Relaxed crystal structures

FeNb2O6 (Pbcn), relaxed in r2SCAN+U:
{"group": "Pbcn", "cell": {"a": 14.284, "b": 5.765, "c": 5.051}, "sites": [["Fe", "4c", 0, 0.168, 0.25], ["Nb", "8d", 0.1607, 0.3171, 0.7453], ["O", "8d", 0.0807, 0.1155, 0.8985], ["O", "8d", 0.0966, 0.3987, 0.4234], ["O", "8d", 0.2444, 0.3736, 0.0724]]}
